Relaxed structures from a DFT study of interstitial C near the interface of SiO2 on the polar faces of 4H-SiC

They can include metastable forms and reference structures, such as a clean host or a free molecule. Learned potentials proposed many of the starting structures, and made any amorphous part.

A periodic cell (C92H8O63Si120, charge -2), relaxed in r2SCAN:
283
Lattice="11.0972 0 0 -0.4268 11.089 0 -0.8096 0.6209 25.9901" pbc="T T T"
C 4.05 4.648 0.483
C 4.917 1.643 0.623
C 3.159 7.635 0.611
C 10.83 0.116 0.736
C 7.944 1.049 0.716
C 1.869 2.393 0.728
C 0.96 5.31 0.712
C 6.148 6.869 0.681
C 8.264 9.032 0.684
C 2.301 10.569 0.732
C 9.999 3.06 0.764
C 7.019 3.897 0.76
C 9.171 6.072 0.798
C 0.169 8.296 0.781
C 5.289 9.823 0.762
Si 3.609 2.912 1.212
Si 2.742 5.863 1.162
Si 6.58 2.182 1.336
Si 5.726 5.137 1.287
Si 7.843 7.326 1.344
Si 4.867 8.092 1.321
Si 1.881 8.828 1.328
Si 7.019 10.327 1.259
Si 4.019 11.051 1.347
Si 1.437 0.671 1.352
Si 0.592 3.588 1.37
Si 8.723 4.324 1.381
Si -0.238 6.593 1.424
Si 9.97 9.506 1.366
Si 9.614 1.372 1.478
C 3.601 2.921 3.122
C 2.738 5.857 3.106
C 1.437 0.68 3.217
C 6.576 2.157 3.215
C 0.602 3.621 3.24
C 8.721 4.362 3.246
C 5.715 5.118 3.18
C 7.866 7.323 3.219
C 4.871 8.076 3.194
C 1.891 8.816 3.207
C 9.988 9.528 3.24
C 7.023 10.315 3.17
C 4.014 11.049 3.218
C 9.581 1.396 3.305
C -0.234 6.581 3.271
Si 3.146 1.209 3.812
Si 5.289 3.391 3.834
Si 2.323 4.142 3.813
Si 4.437 6.349 3.821
Si 1.485 7.085 3.844
Si 6.583 8.574 3.83
Si 3.597 9.309 3.849
Si 6.159 0.432 3.852
Si 0.186 1.908 3.907
Si 8.279 2.638 3.883
Si 10.43 4.854 3.885
Si 7.425 5.599 3.851
Si 9.572 7.813 3.884
Si 0.609 10.041 3.867
Si 8.715 10.759 3.89
C 6.16 0.407 5.735
C 3.117 1.23 5.668
C 5.29 3.381 5.726
C 2.321 4.154 5.717
C 7.43 5.597 5.736
C 4.448 6.349 5.717
C 1.485 7.092 5.731
C 6.593 8.559 5.72
C 3.61 9.303 5.726
C 0.162 1.92 5.771
C 8.272 2.636 5.752
C 10.425 4.864 5.757
C 9.58 7.816 5.76
C 0.618 10.047 5.754
C 8.719 10.76 5.762
Si 3.963 11.082 6.292
Si 1.447 0.7 6.394
Si 9.549 1.403 6.392
Si 6.557 2.13 6.377
Si 3.583 2.912 6.393
Si 0.621 3.645 6.379
Si 8.712 4.359 6.373
Si 5.717 5.104 6.363
Si 2.753 5.867 6.387
Si -0.219 6.59 6.371
Si 7.864 7.324 6.369
Si 4.893 8.073 6.376
Si 1.915 8.82 6.384
Si 10.014 9.543 6.399
Si 7.014 10.264 6.4
C 4.067 0.253 8.019
C 6.556 2.105 8.238
C 8.72 4.349 8.245
C 5.731 5.079 8.24
C -0.205 6.593 8.243
C 7.888 7.307 8.243
C 1.346 0.731 8.271
C 9.513 1.395 8.26
C 3.57 2.981 8.28
C 0.618 3.655 8.253
C 2.758 5.898 8.281
C 4.947 7.991 8.258
C 1.934 8.821 8.263
C 10.058 9.53 8.277
C 7.134 10.21 8.267
Si 10.02 3.1 8.85
Si 6.982 3.821 8.837
Si 9.178 6.098 8.833
Si 7.813 0.876 8.926
Si 4.844 1.668 8.923
Si 1.889 2.43 8.917
Si 4.013 4.647 8.922
Si 1.06 5.366 8.909
Si 6.193 6.767 8.898
Si 3.226 7.617 8.931
Si 0.239 8.309 8.903
Si 8.38 9.013 8.909
Si 2.222 10.595 8.857
Si 10.375 11.29 8.911
Si 5.588 9.55 9.081
C 4.457 10.818 9.13
C 10.047 3.088 10.715
C 6.997 3.826 10.691
C 9.183 6.102 10.683
C 7.858 0.892 10.843
C 1.898 2.421 10.835
C 4.036 4.634 10.834
C 1.062 5.347 10.823
C 6.198 6.776 10.804
C 3.226 7.59 10.841
C 0.225 8.288 10.795
C 8.36 9.017 10.813
C 2.25 10.543 10.759
C -0.686 11.278 10.808
C 4.854 1.747 10.877
C 5.491 9.617 10.976
Si 4.098 10.957 10.985
Si 8.733 4.342 11.111
Si 1.466 0.684 11.419
Si 5.781 5.06 11.404
Si -0.24 6.562 11.402
Si 7.905 7.281 11.404
Si 1.924 8.832 11.418
Si 10.052 9.535 11.411
Si 9.569 1.416 11.457
Si 6.577 2.145 11.453
Si 3.59 2.921 11.521
Si 0.604 3.622 11.456
Si 2.776 5.863 11.462
Si 4.949 7.997 11.547
Si 7.095 10.238 11.52
C 8.742 4.33 12.839
C 1.482 0.68 13.282
C 5.82 5.06 13.299
C -0.27 6.529 13.311
C 7.918 7.261 13.312
C 1.898 8.799 13.299
C 10.04 9.553 13.29
C 9.591 1.449 13.448
C 6.62 2.158 13.394
C 0.567 3.625 13.421
C 2.789 5.855 13.378
C 7.067 10.27 13.398
C 4.035 10.957 13.44
C 3.576 2.921 13.485
C 4.936 8.017 13.479
Si 7.641 5.427 13.816
Si 8.351 2.864 13.889
Si 10.201 4.787 13.86
Si 1.438 7.081 13.902
Si 9.616 7.81 13.864
Si 0.644 10.045 13.893
Si 6.149 0.398 13.963
Si 3.202 1.112 13.952
Si 0.234 1.871 14
Si 5.347 3.385 13.971
Si 4.557 6.277 13.96
Si 6.68 8.516 14.003
Si 3.583 9.245 14.032
Si 8.756 10.776 13.971
Si 2.253 4.185 14.05
C 8.726 4.397 15.162
H 1.273 7.153 15.352
O 9.57 7.936 15.505
O 0.696 10.212 15.549
O 6.12 0.435 15.603
O 2.957 1.063 15.607
O 5.513 3.579 15.619
O 4.772 6.114 15.599
O 7.024 8.552 15.646
O 8.793 10.518 15.612
O 0.416 1.655 15.677
O 1.993 4.475 15.679
O 3.318 8.914 15.667
Si 1.546 0.554 16.218
H 8.709 4.44 16.248
Si 8.525 9.004 16.152
Si 5.18 4.859 16.541
Si 6.227 0.755 17.15
H 10.395 1.704 17.081
Si 2.404 5.111 17.11
O 2.452 6.725 17.146
Si 3.079 8.229 17.112
O 7.441 1.806 17.349
O 3.876 4.524 17.448
O 6.272 5.234 17.677
O 8.787 8.957 17.728
O 4.887 1.464 17.759
O 4.542 8.175 17.803
O 1.234 11.499 17.831
O 6.076 10.423 17.908
O 10.021 1.531 17.961
O 2.089 9.081 18.086
O 1.495 4.558 18.339
Si 8.616 2.155 18.391
O 8.742 3.775 18.546
Si 5.577 9.066 18.642
O 8.952 6.483 18.726
Si 1.48 10.317 18.931
Si 8.395 7.992 18.951
O 6.784 8.069 19.054
Si 4.552 2.204 19.16
O 2.985 2.577 19.317
Si 5.876 5.023 19.269
O 5.471 3.475 19.472
Si 8.699 5.078 19.503
O 0.062 10.02 19.65
Si 1.876 3.689 19.661
H 4.836 5.934 19.737
O 8.167 1.454 19.785
O 4.852 9.529 20.002
O 0.518 2.992 20.215
O 7.223 5.223 20.153
O 2.501 10.655 20.174
O 4.971 1.142 20.298
O 9.043 8.591 20.296
O 9.796 4.877 20.67
Si 4.053 10.746 20.675
Si 10.093 9.699 20.817
O 2.426 4.648 20.883
Si 8.666 1.168 21.284
Si -0.523 3.605 21.308
O 9.258 10.993 21.32
O 9.513 2.48 21.739
O 1.038 6.7 21.743
O -0.224 9.037 22.075
O 7.343 0.929 22.208
Si 1.645 5.253 22.174
O 4.511 10.658 22.231
O 0.407 4.222 22.508
Si 0.187 7.642 22.752
Si 5.61 11.528 23.064
O 9.952 6.807 23.19
O 2.528 5.531 23.498
O 5.206 1.585 23.808
O 1.137 7.913 24.038
O 8.825 4.467 24.078
O 4.09 3.711 24.202
O 2.612 1.586 24.339
O 9.751 2.041 24.303
O 5.074 6 24.289
O 3.925 8.189 24.254
O 6.662 8.26 24.256
O 2.365 10.118 24.309
O 8.694 10.383 24.309
O 6.149 10.667 24.306
O -0.016 11.251 24.309
Si 9.576 5.886 24.46
Si 3.673 5.189 24.6
Si 4.061 2.215 24.736
Si 5.311 7.521 24.81
Si 2.431 8.568 24.759
Si 7.304 9.679 24.829
Si 1.484 11.326 24.886
Si 9.617 11.633 24.872
Si 8.784 3.132 25.034
O 7.428 2.155 25.303
O -0.106 5.681 25.267
O 8.526 6.767 25.335
H 0.972 3.031 25.624
H 6.243 4.507 25.656
H -0.663 8.869 25.676
H 4.447 10.454 25.661

A periodic cell (C92H8O63Si120, charge -2), relaxed in r2SCAN:
283
Lattice="11.0972 0 0 -0.4268 11.089 0 -0.8096 0.6209 25.9901" pbc="T T T"
C 4.061 4.616 0.481
C 4.932 1.619 0.624
C 3.17 7.607 0.607
C 10.85 0.092 0.744
C 7.962 1.021 0.711
C 1.884 2.363 0.737
C 7.04 3.867 0.742
C 0.97 5.281 0.701
C 6.159 6.843 0.674
C 8.276 9.007 0.68
C 2.317 10.542 0.737
C 10.015 3.032 0.763
C 9.182 6.046 0.794
C 0.183 8.27 0.783
C 5.303 9.798 0.758
Si 2.748 5.832 1.149
Si 3.623 2.88 1.22
Si 6.6 2.156 1.329
Si 5.746 5.104 1.267
Si 7.855 7.3 1.337
Si 4.878 8.067 1.318
Si 1.895 8.799 1.331
Si 7.033 10.303 1.254
Si 4.035 11.025 1.346
Si 1.459 0.643 1.366
Si 0.605 3.56 1.37
Si 8.738 4.297 1.376
Si -0.225 6.565 1.42
Si 9.983 9.48 1.366
Si 9.632 1.346 1.481
C 3.618 2.879 3.137
C 5.737 5.079 3.15
C 2.739 5.818 3.082
C 1.467 0.65 3.238
C 6.599 2.13 3.208
C 0.615 3.589 3.24
C 8.736 4.337 3.243
C 7.878 7.298 3.209
C 4.878 8.047 3.191
C 1.905 8.788 3.211
C 9.999 9.503 3.239
C 7.036 10.297 3.162
C 4.036 11.021 3.216
C 9.602 1.37 3.311
C -0.221 6.553 3.268
Si 6.173 0.411 3.847
Si 3.183 1.161 3.846
Si 5.31 3.36 3.824
Si 2.337 4.106 3.808
Si 7.436 5.575 3.841
Si 4.443 6.292 3.774
Si 1.5 7.053 3.841
Si 6.598 8.556 3.815
Si 0.21 1.877 3.912
Si 8.299 2.615 3.883
Si 10.445 4.827 3.885
Si 9.583 7.786 3.88
Si 3.608 9.293 3.854
Si 0.618 10.009 3.874
Si 8.726 10.733 3.891
C 4.44 6.259 5.63
C 6.176 0.405 5.731
C 3.181 1.159 5.737
C 5.312 3.342 5.713
C 2.332 4.105 5.709
C 7.439 5.579 5.726
C 1.497 7.059 5.729
C 6.596 8.558 5.694
C 3.618 9.296 5.739
C 0.201 1.88 5.78
C 8.299 2.619 5.759
C 10.443 4.837 5.757
C 9.585 7.793 5.754
C 0.621 10.016 5.758
C 8.723 10.742 5.764
Si 5.723 5.069 6.342
Si 4.877 7.974 6.265
Si 1.485 0.652 6.406
Si 9.583 1.383 6.386
Si 6.588 2.118 6.38
Si 3.605 2.882 6.378
Si 0.638 3.612 6.38
Si 8.726 4.352 6.374
Si 2.76 5.823 6.385
Si -0.212 6.57 6.372
Si 7.856 7.32 6.353
Si 1.919 8.785 6.387
Si 10.009 9.519 6.401
Si 7.008 10.267 6.395
Si 4.047 11.027 6.389
C 4.823 7.569 7.989
C 8.737 4.355 8.247
C 5.746 4.979 8.211
C -0.217 6.579 8.244
C 7.857 7.332 8.219
C 1.491 0.658 8.293
C 9.602 1.402 8.254
C 6.603 2.106 8.263
C 3.59 2.918 8.272
C 0.628 3.61 8.253
C 2.694 5.798 8.272
C 1.909 8.804 8.252
C 9.999 9.531 8.282
C 7.055 10.339 8.274
C 4.025 11.16 8.26
Si 7.008 3.816 8.842
Si 9.158 6.124 8.829
Si 6.175 6.699 8.811
Si 7.918 0.938 8.924
Si 4.866 1.732 8.939
Si 1.905 2.397 8.923
Si 10.044 3.109 8.855
Si 4.012 4.624 8.909
Si 1.036 5.324 8.915
Si 3.185 7.558 8.896
Si 0.206 8.306 8.898
Si 8.262 9.05 8.917
Si 2.382 10.513 8.924
Si -0.652 11.262 8.911
C 4.809 8.552 9.086
Si 5.367 10.152 9.073
C 10.054 3.111 10.718
C 6.989 3.853 10.695
C 9.159 6.136 10.678
C 6.19 6.777 10.724
C 7.91 0.957 10.843
C 1.906 2.417 10.835
C 4.027 4.63 10.829
C 1.037 5.337 10.828
C 3.107 7.516 10.83
C 0.187 8.311 10.792
C 8.275 9.065 10.816
C 2.351 10.533 10.821
C -0.662 11.284 10.806
C 4.869 1.711 10.88
Si 4.893 8.159 10.902
C 5.36 10.02 10.971
Si 8.73 4.371 11.11
Si 1.484 0.678 11.419
Si 5.764 5.107 11.4
Si -0.258 6.573 11.397
Si 7.851 7.307 11.389
Si 1.909 8.792 11.429
Si 10.006 9.55 11.403
Si 9.602 1.448 11.465
Si 6.61 2.182 11.46
Si 3.595 2.938 11.508
Si 0.602 3.632 11.463
Si 2.75 5.85 11.487
Si 7.051 10.337 11.527
Si 4.015 11.075 11.56
C 8.739 4.358 12.836
C 1.479 0.696 13.288
C 5.81 5.101 13.292
C -0.285 6.552 13.305
C 7.891 7.293 13.3
C 1.885 8.813 13.312
C 10.02 9.577 13.28
C 9.592 1.474 13.45
C 6.62 2.195 13.4
C 0.567 3.643 13.428
C 2.781 5.87 13.392
C 7.05 10.312 13.406
C 3.577 2.946 13.48
C 4.926 8.094 13.54
C 4.004 11.025 13.468
Si 7.629 5.463 13.804
Si 8.356 2.9 13.892
Si 10.196 4.815 13.859
Si 4.562 6.363 13.939
Si 1.426 7.091 13.906
Si 9.591 7.83 13.852
Si 0.628 10.055 13.897
Si 6.17 0.448 13.991
Si 3.159 1.179 14.001
Si 0.225 1.895 14.007
Si 5.345 3.434 13.971
Si 6.629 8.543 14.004
Si 8.748 10.8 13.971
Si 2.251 4.219 14.06
Si 3.582 9.219 14.057
C 8.719 4.427 15.159
H 1.249 7.153 15.355
O 9.571 7.962 15.493
O 6.06 0.468 15.615
O 2.935 1.089 15.64
O 5.505 3.597 15.62
O 4.754 6.122 15.589
O 7.035 8.591 15.649
O 0.666 10.233 15.552
O 8.797 10.55 15.612
O 0.406 1.674 15.682
O 1.989 4.473 15.692
O 3.247 9.01 15.7
Si 8.53 9.03 16.147
Si 1.517 0.564 16.237
H 8.701 4.469 16.246
Si 5.17 4.886 16.536
H 10.381 1.733 17.075
Si 2.403 5.133 17.112
O 2.446 6.748 17.136
Si 3.056 8.26 17.12
Si 6.213 0.782 17.164
O 7.435 1.823 17.345
O 3.873 4.546 17.457
O 6.266 5.246 17.676
O 8.803 8.978 17.725
O 4.879 1.489 17.777
O 4.53 8.205 17.787
O 1.215 11.501 17.845
O 6.073 10.447 17.904
O 10.014 1.555 17.957
O 2.068 9.08 18.125
O 1.491 4.587 18.345
Si 8.607 2.172 18.393
O 8.728 3.791 18.555
Si 5.57 9.086 18.628
O 8.946 6.5 18.725
Si 8.391 8.013 18.941
O 6.779 8.09 19.033
Si 1.466 10.326 18.954
Si 4.539 2.228 19.177
O 2.969 2.59 19.316
Si 5.863 5.047 19.266
O 5.454 3.502 19.491
Si 8.686 5.099 19.506
Si 1.866 3.708 19.66
H 4.826 5.965 19.729
O 0.049 10.035 19.673
O 8.164 1.458 19.783
O 4.844 9.552 19.988
O 0.503 3.015 20.207
O 7.209 5.249 20.152
O 2.491 10.673 20.19
O 4.956 1.164 20.315
O 9.023 8.607 20.298
O 9.78 4.896 20.676
Si 4.048 10.76 20.678
Si 10.077 9.705 20.831
O 2.425 4.652 20.888
Si 8.662 1.179 21.285
Si -0.535 3.622 21.306
O 9.251 11.004 21.336
O 9.503 2.495 21.738
O 1.041 6.704 21.747
O -0.244 9.03 22.086
O 7.34 0.937 22.209
Si 1.643 5.256 22.178
O 4.515 10.655 22.229
O 0.4 4.23 22.507
Si 0.182 7.637 22.756
Si 5.617 11.517 23.066
O 9.953 6.79 23.189
O 2.528 5.524 23.504
O 5.218 1.567 23.824
O 1.133 7.907 24.042
O 8.833 4.44 24.074
O 4.082 3.687 24.191
O 3.931 8.162 24.247
O 2.619 1.562 24.345
O 9.776 2.016 24.302
O 5.08 5.974 24.287
O 6.671 8.237 24.252
O 2.385 10.098 24.313
O 8.706 10.363 24.312
O 6.162 10.643 24.296
O -0.001 11.217 24.315
Si 9.582 5.86 24.455
Si 3.676 5.165 24.597
Si 4.065 2.195 24.74
Si 5.319 7.497 24.803
Si 2.44 8.545 24.757
Si 7.315 9.656 24.824
Si 1.498 11.3 24.892
Si 9.634 11.608 24.876
Si 8.804 3.105 25.031
O 7.453 2.121 25.299
O -0.101 5.649 25.26
O 8.534 6.739 25.331
H 0.99 2.996 25.632
H 6.273 4.468 25.638
H -0.648 8.846 25.678
H 4.46 10.431 25.656

A periodic cell (C92H8O63Si120, charge -2), relaxed in r2SCAN:
283
Lattice="11.0972 0 0 -0.4268 11.089 0 -0.8096 0.6209 25.9901" pbc="T T T"
C 4.049 4.624 0.472
C 4.916 1.623 0.61
C 3.155 7.609 0.596
C 10.83 0.093 0.731
C 7.945 1.025 0.708
C 1.868 2.369 0.723
C 7.021 3.872 0.745
C 0.954 5.285 0.702
C 6.148 6.845 0.664
C 8.26 9.008 0.674
C 5.288 9.8 0.742
C 2.299 10.544 0.717
C 9.998 3.036 0.76
C 9.165 6.048 0.791
C 0.157 8.269 0.764
Si 2.735 5.837 1.148
Si 3.609 2.888 1.206
Si 7.017 10.305 1.247
Si 1.439 0.646 1.347
Si 6.581 2.16 1.326
Si 5.729 5.112 1.271
Si 7.839 7.303 1.336
Si 4.866 8.068 1.301
Si 1.869 8.8 1.307
Si 4.018 11.028 1.327
Si 0.591 3.563 1.369
Si 8.721 4.301 1.377
Si -0.245 6.567 1.416
Si 9.964 9.482 1.36
Si 9.615 1.347 1.477
C 3.604 2.892 3.117
C 2.728 5.824 3.085
C 1.442 0.653 3.213
C 6.578 2.136 3.204
C 0.602 3.592 3.239
C 8.718 4.34 3.242
C 5.717 5.092 3.159
C 7.859 7.303 3.209
C 4.865 8.049 3.167
C 1.871 8.784 3.179
C 9.977 9.506 3.234
C 7.019 10.297 3.154
C 4.014 11.023 3.192
C 9.584 1.371 3.305
C -0.245 6.554 3.263
Si 6.158 0.412 3.834
Si 3.154 1.176 3.808
Si 5.292 3.37 3.825
Si 2.326 4.109 3.812
Si 7.421 5.58 3.845
Si 4.427 6.313 3.786
Si 1.476 7.051 3.829
Si 6.575 8.561 3.814
Si 3.576 9.278 3.799
Si 0.192 1.878 3.91
Si 8.282 2.615 3.879
Si 10.428 4.826 3.883
Si 9.563 7.791 3.88
Si 0.598 10.015 3.857
Si 8.705 10.737 3.893
C 3.563 9.26 5.65
C 6.148 0.4 5.714
C 3.142 1.181 5.676
C 8.284 2.618 5.749
C 5.298 3.366 5.717
C 2.332 4.106 5.717
C 7.425 5.588 5.732
C 4.428 6.303 5.665
C 1.469 7.046 5.714
C 6.567 8.557 5.701
C 0.595 10.021 5.741
C 0.183 1.88 5.778
C 10.426 4.831 5.756
C 9.565 7.797 5.757
C 8.696 10.744 5.77
Si 3.967 10.998 6.239
Si 5.706 5.101 6.348
Si 4.84 8.036 6.275
Si 1.474 0.651 6.406
Si 9.564 1.385 6.394
Si 6.567 2.125 6.368
Si 3.606 2.86 6.394
Si 0.633 3.61 6.38
Si 8.709 4.347 6.371
Si 2.745 5.826 6.386
Si -0.235 6.562 6.368
Si 7.84 7.329 6.363
Si 1.87 8.777 6.358
Si 9.991 9.526 6.401
Si 6.978 10.262 6.419
C 3.847 10.887 8.015
C 4.771 8.06 8.098
C 6.601 2.152 8.226
C 8.718 4.357 8.247
C 5.701 5.149 8.231
C -0.247 6.555 8.243
C 7.845 7.347 8.242
C 1.791 8.738 8.218
C 1.457 0.647 8.295
C 9.582 1.406 8.264
C 3.649 2.809 8.284
C 0.646 3.614 8.255
C 2.737 5.827 8.28
C 10.005 9.531 8.286
C 7.115 10.298 8.293
C 4.3 9.452 8.669
Si 10.046 3.108 8.846
Si 6.967 3.872 8.821
Si 9.135 6.109 8.825
Si 7.87 0.945 8.929
Si 1.938 2.367 8.907
Si 4.016 4.574 8.895
Si 1.053 5.336 8.895
Si 6.106 6.913 8.856
Si 3.169 7.657 8.893
Si 0.159 8.277 8.882
Si 8.31 9.059 8.918
Si 2.335 10.413 8.873
Si -0.664 11.272 8.906
Si 5.015 1.404 8.973
Si 5.593 10.355 9.385
C 10.068 3.111 10.717
C 6.991 3.863 10.686
C 9.168 6.129 10.682
C 1.925 2.417 10.832
C 4.049 4.618 10.82
C 1.066 5.354 10.817
C 6.174 6.861 10.78
C 3.232 7.59 10.822
C 0.217 8.301 10.792
C 8.337 9.06 10.837
C 2.378 10.53 10.798
C -0.64 11.282 10.815
C 7.917 0.942 10.871
C 4.883 1.667 10.929
Si 8.738 4.362 11.104
C 5.452 9.82 11.144
Si 1.514 0.68 11.406
Si 0.627 3.632 11.446
Si 5.777 5.113 11.377
Si 2.789 5.864 11.437
Si -0.241 6.571 11.391
Si 7.893 7.318 11.396
Si 1.935 8.812 11.41
Si 10.053 9.551 11.414
Si 9.622 1.442 11.467
Si 6.613 2.174 11.465
Si 3.616 2.916 11.504
Si 4.94 8.087 11.506
Si 7.13 10.307 11.602
Si 4.063 11.017 11.559
C 8.753 4.349 12.835
C 1.509 0.693 13.287
C 5.831 5.096 13.283
C -0.264 6.546 13.305
C 7.921 7.288 13.313
C 1.909 8.808 13.304
C 10.055 9.574 13.301
C 6.643 2.19 13.417
C 0.588 3.643 13.418
C 2.804 5.873 13.364
C 9.62 1.472 13.471
C 3.595 2.945 13.492
C 4.944 8.059 13.477
C 7.104 10.312 13.471
C 4.033 11 13.483
Si 7.654 5.452 13.809
Si 8.38 2.893 13.901
Si 10.217 4.807 13.853
Si 4.568 6.308 13.947
Si 1.445 7.085 13.895
Si 9.625 7.827 13.866
Si 0.659 10.058 13.9
Si 6.199 0.446 14.012
Si 3.185 1.175 14.002
Si 0.258 1.895 14.005
Si 5.364 3.426 13.972
Si 2.268 4.213 14.044
Si 6.695 8.541 14.023
Si 8.799 10.804 14.015
Si 3.578 9.227 14.064
C 8.746 4.426 15.161
H 1.288 7.153 15.346
O 9.582 7.943 15.509
O 6.062 0.451 15.633
O 2.969 1.08 15.645
O 5.529 3.622 15.619
O 4.781 6.15 15.59
O 0.717 10.226 15.556
O 0.44 1.674 15.682
O 2.002 4.499 15.673
O 7.042 8.57 15.666
O 3.325 8.955 15.691
O 8.84 10.531 15.654
Si 1.548 0.565 16.24
H 8.733 4.474 16.248
Si 8.549 9.012 16.17
Si 5.186 4.9 16.541
H 10.403 1.746 17.079
Si 2.407 5.131 17.107
O 2.453 6.747 17.145
Si 3.083 8.246 17.132
Si 6.226 0.769 17.18
O 7.449 1.81 17.342
O 3.882 4.554 17.443
O 6.271 5.268 17.687
O 8.804 8.956 17.746
O 4.891 1.475 17.788
O 4.55 8.188 17.808
O 1.227 11.507 17.85
O 6.09 10.432 17.916
O 10.029 1.558 17.955
O 2.095 9.097 18.103
O 1.494 4.576 18.331
Si 8.618 2.164 18.394
O 8.726 3.783 18.556
O 8.949 6.485 18.732
Si 5.583 9.079 18.652
Si 8.398 7.994 18.966
Si 1.475 10.326 18.953
O 6.786 8.081 19.065
Si 4.546 2.224 19.182
O 2.978 2.594 19.308
Si 5.871 5.047 19.277
O 5.465 3.498 19.477
Si 8.692 5.084 19.515
Si 1.869 3.705 19.655
H 4.829 5.956 19.745
O 0.058 10.016 19.662
O 8.172 1.444 19.778
O 4.845 9.554 19.998
O 0.51 3.006 20.201
O 7.216 5.24 20.163
O 2.494 10.669 20.192
O 4.955 1.166 20.326
O 9.041 8.587 20.313
O 9.789 4.882 20.677
Si 4.048 10.762 20.69
Si 10.091 9.695 20.833
O 2.423 4.657 20.876
Si 8.666 1.166 21.284
Si -0.525 3.608 21.308
O 9.259 10.994 21.324
O 9.511 2.481 21.73
O 1.025 6.695 21.737
O -0.229 9.031 22.088
O 7.341 0.927 22.201
Si 1.642 5.255 22.172
O 4.513 10.655 22.238
O 0.411 4.215 22.504
Si 0.175 7.628 22.756
Si 5.616 11.524 23.069
O 9.94 6.791 23.185
O 2.527 5.535 23.491
O 5.215 1.585 23.807
O 1.128 7.89 24.038
O 8.823 4.441 24.068
O 4.062 3.692 24.178
O 3.922 8.163 24.239
O 6.657 8.245 24.238
O 2.616 1.556 24.323
O 9.752 2.019 24.294
O 5.074 5.975 24.276
O 2.36 10.091 24.293
O 8.694 10.361 24.3
O 6.156 10.655 24.3
O -0.018 11.23 24.296
Si 9.565 5.863 24.455
Si 3.669 5.171 24.592
Si 4.055 2.2 24.728
Si 5.311 7.498 24.796
Si 2.429 8.542 24.75
Si 7.305 9.657 24.821
Si 1.483 11.3 24.874
Si 9.617 11.611 24.867
Si 8.787 3.109 25.03
O 7.434 2.13 25.296
O -0.118 5.657 25.259
O 8.509 6.738 25.326
H 0.971 3.009 25.619
H 6.253 4.48 25.641
H 4.45 10.431 25.641
H -0.69 8.841 25.66
